Relaxed surfaces of VTa3N4 (P-6m2)

Miller indices refer to the conventional cell with roughly a = 2.9 Å, c = 11.3 Å. A slab's termination, or an adsorbate's site, needn't be the most stable one. Unless it was free, the lattice is the bulk crystal's, which may come from another functional.

A (10-10) slab (20 N, 15 Ta and 5 V atoms), relaxed in r2SCAN with the first 16 atoms held:
40
Lattice="2.8992 0 0 0 11.2827 0 0 0 25.7801" pbc="T T F"
N 0 1.307 10.798
N 0 4.194 10.798
N 0 7.088 10.798
N 0 9.976 10.798
V 0 0 12.472
Ta 0 2.741 12.472
Ta 0 5.641 12.472
Ta 0 8.542 12.472
N 1.45 1.307 13.308
N 1.45 4.194 13.308
N 1.45 7.088 13.308
N 1.45 9.976 13.308
V 1.45 0 14.982
Ta 1.45 2.741 14.982
Ta 1.45 5.641 14.982
Ta 1.45 8.542 14.982
Ta 0 2.737 7.413
Ta 0 5.641 7.406
Ta 0 8.546 7.413
V 0 0 7.698
N 1.45 1.323 8.303
N 1.45 4.198 8.268
N 1.45 7.085 8.268
N 1.45 9.96 8.303
Ta 1.45 2.751 9.94
Ta 1.45 5.641 9.931
Ta 1.45 8.532 9.94
V 1.45 0 10.013
N 0 1.32 15.789
N 0 4.196 15.827
N 0 7.086 15.827
N 0 9.963 15.789
V 0 0 17.431
Ta 0 2.747 17.575
Ta 0 5.641 17.587
Ta 0 8.535 17.575
N 1.45 1.311 18.069
N 1.45 9.971 18.069
N 1.45 4.192 18.188
N 1.45 7.091 18.188

A (10-11) slab (20 N, 15 Ta and 5 V atoms), relaxed in r2SCAN with the first 14 atoms held:
40
Lattice="2.8992 0 0 1.4496 11.5587 0 0 0 27.0917" pbc="T T F"
N 2.899 6.192 11.662
V 1.45 10.468 11.756
N 2.899 9.01 12.289
Ta 2.899 1.585 12.352
N 1.45 0.003 12.857
Ta 2.899 4.416 12.982
N 1.45 2.822 13.484
Ta 2.899 7.247 13.612
N 1.45 5.646 14.113
V 2.899 9.923 14.207
N 1.45 8.465 14.74
Ta 1.45 1.039 14.802
N 1.45 11.017 15.308
Ta 1.45 3.87 15.433
Ta 2.899 2.493 7.556
Ta 2.899 5.475 8.03
N 1.45 1.13 8.066
N 1.45 3.882 8.528
Ta 2.899 8.337 8.667
N 1.45 6.719 9.177
V 2.899 11.018 9.38
N 1.45 9.569 9.791
Ta 1.45 2.153 9.935
N 2.899 0.549 10.444
Ta 1.45 4.973 10.5
N 2.899 3.393 11.035
Ta 1.45 7.794 11.131
N 2.899 2.273 15.946
Ta 1.45 6.682 16.048
N 2.899 5.096 16.572
V 1.45 9.406 16.564
N 2.899 7.895 17.085
Ta 2.899 0.514 17.335
N 2.899 10.451 17.698
Ta 2.899 3.323 17.964
N 1.45 1.767 18.253
Ta 2.899 6.145 18.546
V 2.899 8.814 18.792
N 1.45 4.634 18.879
N 1.45 7.64 19.296

A (20-21) slab (36 N, 27 Ta and 9 V atoms), relaxed in r2SCAN with the first 28 atoms held:
72
Lattice="2.8992 0 0 1.4496 22.7047 0 0 0 26.5133" pbc="T T F"
Ta 1.45 13.66 11.193
N 2.899 6.675 11.258
Ta 1.45 16.543 11.514
N 2.899 9.544 11.577
Ta 1.45 19.425 11.835
N 2.899 12.142 11.866
V 1.45 22.149 12.138
N 2.899 15.012 12.186
Ta 2.899 2.169 12.441
N 2.899 17.888 12.506
Ta 2.899 5.051 12.761
N 2.899 20.758 12.825
N 1.45 0.651 13.114
Ta 2.899 7.934 13.082
N 1.45 3.521 13.433
V 2.899 10.658 13.385
Ta 2.899 13.382 13.688
N 1.45 6.397 13.753
Ta 2.899 16.265 14.009
N 1.45 9.266 14.073
Ta 2.899 19.148 14.33
N 1.45 11.865 14.362
V 2.899 21.872 14.633
N 1.45 14.734 14.681
Ta 1.45 1.891 14.936
N 1.45 17.611 15.001
Ta 1.45 4.774 15.257
N 1.45 20.48 15.32
Ta 2.899 2.554 7.572
Ta 2.899 5.582 7.735
Ta 2.899 8.489 8.048
N 1.45 1.255 8.225
N 1.45 4.042 8.379
V 2.899 11.179 8.642
N 1.45 6.928 8.74
Ta 2.899 13.937 8.672
Ta 2.899 16.81 8.985
N 1.45 9.798 9.098
Ta 2.899 19.697 9.317
N 1.45 12.428 9.395
N 1.45 15.289 9.694
V 2.899 22.443 9.714
Ta 1.45 2.473 9.974
N 1.45 18.162 10.002
Ta 1.45 5.335 10.236
N 1.45 21.044 10.285
Ta 1.45 8.202 10.563
N 2.899 0.934 10.653
N 2.899 3.822 10.934
V 1.45 10.926 10.944
N 2.899 0.396 15.585
Ta 1.45 7.634 15.564
V 1.45 10.401 15.786
N 2.899 3.255 15.94
N 2.899 6.119 16.257
Ta 1.45 13.144 16.266
N 2.899 8.952 16.464
Ta 1.45 16.006 16.588
N 2.899 11.553 16.802
Ta 1.45 18.873 16.899
N 2.899 14.459 17.036
V 1.45 21.606 17.079
N 2.899 17.349 17.356
Ta 2.899 1.61 17.504
N 2.899 20.233 17.577
Ta 2.899 4.479 17.838
N 1.45 0.139 17.859
Ta 2.899 7.354 18.108
V 2.899 10.043 18.058
N 1.45 3.002 18.289
N 1.45 5.913 18.603
N 1.45 8.947 18.689

A (10-12) slab (20 N, 15 Ta and 5 V atoms), relaxed in r2SCAN with the first 16 atoms held:
40
Lattice="2.8992 0 0 0 12.3497 0 0 0 25.4878" pbc="T T F"
Ta 1.45 4.133 10.923
V 0 10.308 10.923
N 0 2.471 11.099
N 1.45 8.773 11.156
Ta 0 0.462 12.038
Ta 1.45 6.783 12.102
N 1.45 11.162 12.219
N 0 5.115 12.276
Ta 0 3.112 13.217
V 1.45 9.287 13.217
N 1.45 1.45 13.393
N 0 7.752 13.45
Ta 1.45 11.791 14.332
Ta 0 5.762 14.396
N 0 10.141 14.513
N 1.45 4.094 14.57
Ta 0 2.319 7.511
Ta 1.45 8.671 7.575
N 1.45 0.863 7.745
N 0 7.205 7.745
Ta 0 5.183 8.545
N 1.45 3.507 8.739
V 1.45 11.299 8.708
N 0 9.802 8.783
Ta 1.45 1.495 9.769
Ta 0 7.809 9.82
N 1.45 6.111 9.958
N 0 12.162 9.962
V 0 8.306 15.43
Ta 1.45 2.1 15.511
N 0 0.432 15.692
N 1.45 6.718 15.654
N 1.45 9.108 16.736
Ta 0 10.745 16.705
Ta 1.45 4.73 16.765
N 0 3.029 16.882
V 1.45 7.289 17.519
Ta 0 1.048 17.767
N 0 5.988 17.754
N 1.45 11.84 17.82

A (20-23) slab (36 N, 27 Ta and 9 V atoms), relaxed in r2SCAN with the first 30 atoms held:
72
Lattice="2.8992 0 0 1.4496 23.7894 0 0 0 26.5926" pbc="T T F"
N 2.899 5.664 11.084
Ta 2.899 1.01 11.295
N 1.45 14.416 11.358
V 1.45 9.907 11.618
N 2.899 23.174 11.635
Ta 2.899 18.804 11.941
N 2.899 8.402 11.998
Ta 2.899 3.761 12.213
N 1.45 17.161 12.274
N 1.45 2.124 12.549
Ta 1.45 12.507 12.486
N 2.899 10.882 12.826
V 2.899 21.404 12.809
Ta 2.899 6.512 13.132
N 1.45 19.899 13.189
Ta 1.45 15.258 13.404
N 1.45 4.869 13.465
Ta 1.45 0.215 13.676
N 2.899 13.621 13.74
V 2.899 9.112 13.999
N 1.45 22.379 14.016
Ta 1.45 18.009 14.322
N 1.45 7.607 14.379
Ta 1.45 2.966 14.595
N 2.899 16.366 14.656
N 2.899 1.329 14.931
Ta 2.899 11.712 14.867
N 1.45 10.087 15.207
V 1.45 20.609 15.19
Ta 1.45 5.717 15.513
Ta 2.899 5.173 7.505
N 1.45 3.742 7.846
Ta 1.45 13.902 7.808
N 2.899 12.489 8.173
Ta 2.899 8.075 8.341
N 1.45 6.431 8.642
Ta 1.45 16.814 8.596
Ta 1.45 1.779 8.939
N 2.899 15.178 8.923
N 2.899 0.397 9.244
V 2.899 10.696 9.306
Ta 1.45 19.594 9.539
N 1.45 9.199 9.564
Ta 1.45 4.559 9.842
N 2.899 17.934 9.867
Ta 2.899 13.31 10.137
N 2.899 2.925 10.179
N 1.45 11.662 10.48
V 1.45 22.158 10.514
Ta 1.45 7.311 10.723
N 2.899 20.692 10.797
Ta 2.899 16.06 10.994
N 2.899 19.079 15.503
N 2.899 4.076 15.858
Ta 2.899 14.452 15.887
N 1.45 12.755 16.139
Ta 1.45 23.218 16.146
V 1.45 8.357 16.292
N 2.899 21.557 16.376
N 2.899 6.805 16.664
Ta 2.899 17.196 16.748
N 1.45 15.631 16.912
Ta 2.899 2.166 17.055
N 1.45 0.587 17.177
Ta 1.45 10.907 17.226
V 2.899 19.809 17.312
N 2.899 9.292 17.5
N 1.45 18.562 17.667
Ta 2.899 4.916 17.938
N 1.45 3.375 18.105
V 2.899 7.551 18.45
N 1.45 6.329 18.835
